Relaxed structures from a DFT study of AlH3(N(CH3)3) adsorbed on Ir(111)

They can include metastable forms and reference structures, such as a clean host or a free molecule. Learned potentials proposed many of the starting structures, and made any amorphous part.

A slab (AlC3H12Ir96N), relaxed in rev-vdW-DF2 with the first 64 atoms held:
113
Lattice="10.9144 0 0 -5.4572 9.4522 0 0 0 30" pbc="T T F"
Ir 1.364 0.788 6
Ir 4.093 0.788 6
Ir 6.822 0.788 6
Ir 9.55 0.788 6
Ir 0 3.151 6
Ir 2.729 3.151 6
Ir 5.457 3.151 6
Ir 8.186 3.151 6
Ir -1.364 5.514 6
Ir 1.364 5.514 6
Ir 4.093 5.514 6
Ir 6.822 5.514 6
Ir -2.729 7.877 6
Ir 0 7.877 6
Ir 2.729 7.877 6
Ir 5.457 7.877 6
Ir 0 0 8.228
Ir 2.729 0 8.228
Ir 5.457 0 8.228
Ir 8.186 0 8.228
Ir -1.364 2.363 8.228
Ir 1.364 2.363 8.228
Ir 4.093 2.363 8.228
Ir 6.822 2.363 8.228
Ir -2.729 4.726 8.228
Ir 0 4.726 8.228
Ir 2.729 4.726 8.228
Ir 5.457 4.726 8.228
Ir -4.093 7.089 8.228
Ir -1.364 7.089 8.228
Ir 1.364 7.089 8.228
Ir 4.093 7.089 8.228
Ir 0 1.575 10.456
Ir 2.729 1.575 10.456
Ir 5.457 1.575 10.456
Ir 8.186 1.575 10.456
Ir -1.364 3.938 10.456
Ir 1.364 3.938 10.456
Ir 4.093 3.938 10.456
Ir 6.822 3.938 10.456
Ir -2.729 6.301 10.456
Ir 0 6.301 10.456
Ir 2.729 6.301 10.456
Ir 5.457 6.301 10.456
Ir -4.093 8.665 10.456
Ir -1.364 8.665 10.456
Ir 1.364 8.665 10.456
Ir 4.093 8.665 10.456
Ir 1.364 0.788 12.684
Ir 4.093 0.788 12.684
Ir 6.822 0.788 12.684
Ir 9.55 0.788 12.684
Ir 0 3.151 12.684
Ir 2.729 3.151 12.684
Ir 5.457 3.151 12.684
Ir 8.186 3.151 12.684
Ir -1.364 5.514 12.684
Ir 1.364 5.514 12.684
Ir 4.093 5.514 12.684
Ir 6.822 5.514 12.684
Ir -2.729 7.877 12.684
Ir 0 7.877 12.684
Ir 2.729 7.877 12.684
Ir 5.457 7.877 12.684
Ir -1.359 2.356 14.891
Ir 1.368 2.361 14.898
Ir 4.098 2.374 14.896
Ir 6.825 2.363 14.9
Ir -2.726 4.725 14.893
Ir 0.009 4.725 14.891
Ir 2.745 4.742 14.916
Ir 5.456 4.742 14.912
Ir -1.362 7.086 14.9
Ir 1.386 7.087 14.912
Ir 4.097 7.087 14.939
Ir 6.807 7.082 14.912
Ir -2.736 9.442 14.896
Ir 0.012 9.445 14.899
Ir 2.742 9.435 14.912
Ir 5.452 9.431 14.916
Ir 0.03 1.596 17.074
Ir 2.746 1.565 17.079
Ir 5.462 1.567 17.079
Ir 8.181 1.601 17.073
Ir -1.349 3.929 17.078
Ir 1.361 3.902 17.074
Ir 4.106 3.892 17.08
Ir 6.852 3.897 17.077
Ir -2.678 6.296 17.077
Ir -0.024 6.293 17.073
Ir -4.046 8.677 17.08
Ir -1.355 8.665 17.079
Ir 1.335 8.681 17.081
Ir 2.634 6.24 17.199
Ir 5.582 6.229 17.205
Ir 4.098 8.777 17.199
H 2.38 6.097 18.82
H 5.848 6.076 18.82
H 4.096 9.068 18.82
Al 4.112 7.078 18.891
N 4.119 7.073 20.868
H 3.224 5.148 20.963
H 5.009 5.145 20.956
H 2.006 7.266 20.977
H 6.234 7.258 20.957
H 2.901 8.811 20.978
H 5.344 8.806 20.965
C 4.119 5.659 21.342
C 5.346 7.776 21.343
C 2.899 7.78 21.355
H 4.123 5.64 22.444
H 5.363 7.78 22.445
H 2.892 7.783 22.457

A slab (AlC3H12Ir96N), relaxed in rev-vdW-DF2 with the first 64 atoms held:
113
Lattice="10.9144 0 0 -5.4572 9.4522 0 0 0 30" pbc="T T F"
Ir 1.364 0.788 6
Ir 4.093 0.788 6
Ir 6.822 0.788 6
Ir 9.55 0.788 6
Ir 0 3.151 6
Ir 2.729 3.151 6
Ir 5.457 3.151 6
Ir 8.186 3.151 6
Ir -1.364 5.514 6
Ir 1.364 5.514 6
Ir 4.093 5.514 6
Ir 6.822 5.514 6
Ir -2.729 7.877 6
Ir 0 7.877 6
Ir 2.729 7.877 6
Ir 5.457 7.877 6
Ir 0 0 8.228
Ir 2.729 0 8.228
Ir 5.457 0 8.228
Ir 8.186 0 8.228
Ir -1.364 2.363 8.228
Ir 1.364 2.363 8.228
Ir 4.093 2.363 8.228
Ir 6.822 2.363 8.228
Ir -2.729 4.726 8.228
Ir 0 4.726 8.228
Ir 2.729 4.726 8.228
Ir 5.457 4.726 8.228
Ir -4.093 7.089 8.228
Ir -1.364 7.089 8.228
Ir 1.364 7.089 8.228
Ir 4.093 7.089 8.228
Ir 0 1.575 10.456
Ir 2.729 1.575 10.456
Ir 5.457 1.575 10.456
Ir 8.186 1.575 10.456
Ir -1.364 3.938 10.456
Ir 1.364 3.938 10.456
Ir 4.093 3.938 10.456
Ir 6.822 3.938 10.456
Ir -2.729 6.301 10.456
Ir 0 6.301 10.456
Ir 2.729 6.301 10.456
Ir 5.457 6.301 10.456
Ir -4.093 8.665 10.456
Ir -1.364 8.665 10.456
Ir 1.364 8.665 10.456
Ir 4.093 8.665 10.456
Ir 1.364 0.788 12.684
Ir 4.093 0.788 12.684
Ir 6.822 0.788 12.684
Ir 9.55 0.788 12.684
Ir 0 3.151 12.684
Ir 2.729 3.151 12.684
Ir 5.457 3.151 12.684
Ir 8.186 3.151 12.684
Ir -1.364 5.514 12.684
Ir 1.364 5.514 12.684
Ir 4.093 5.514 12.684
Ir 6.822 5.514 12.684
Ir -2.729 7.877 12.684
Ir 0 7.877 12.684
Ir 2.729 7.877 12.684
Ir 5.457 7.877 12.684
Ir 4.092 2.349 14.898
Ir -1.359 2.364 14.9
Ir 1.373 2.351 14.898
Ir 6.822 2.362 14.897
Ir -2.722 4.735 14.897
Ir -0.002 4.733 14.898
Ir 2.733 4.723 14.892
Ir 5.469 4.734 14.898
Ir -4.073 7.097 14.935
Ir -1.371 7.093 14.938
Ir 1.358 7.087 14.898
Ir 4.108 7.088 14.898
Ir -5.448 9.447 14.896
Ir -2.726 9.431 14.935
Ir -0.005 9.442 14.898
Ir 2.731 9.447 14.9
Ir -0.005 1.595 17.071
Ir 2.74 1.616 17.082
Ir 5.48 1.588 17.072
Ir 8.193 1.571 17.076
Ir -1.34 3.905 17.074
Ir 1.382 3.932 17.079
Ir 4.104 3.932 17.079
Ir 6.822 3.912 17.072
Ir 0.059 6.267 17.084
Ir 2.743 6.289 17.079
Ir 5.427 6.271 17.082
Ir 1.405 8.66 17.074
Ir 4.074 8.659 17.071
Ir -2.709 6.199 17.214
Ir -4.173 8.711 17.222
Ir -1.266 8.699 17.216
H -2.686 5.875 18.829
H -0.98 8.84 18.833
H -4.473 8.886 18.828
Al -2.728 7.874 18.933
N -2.754 7.873 20.906
H 1.808 0.346 20.988
H 3.593 0.347 21.014
H -1.535 6.137 21.022
H 6.938 6.136 20.98
H -0.642 7.683 21.036
H 6.045 7.683 20.967
C -3.985 7.166 21.363
C -1.538 7.167 21.404
C -2.762 9.286 21.383
H -4.017 7.156 22.465
H -1.542 7.159 22.505
H -2.779 9.303 22.485
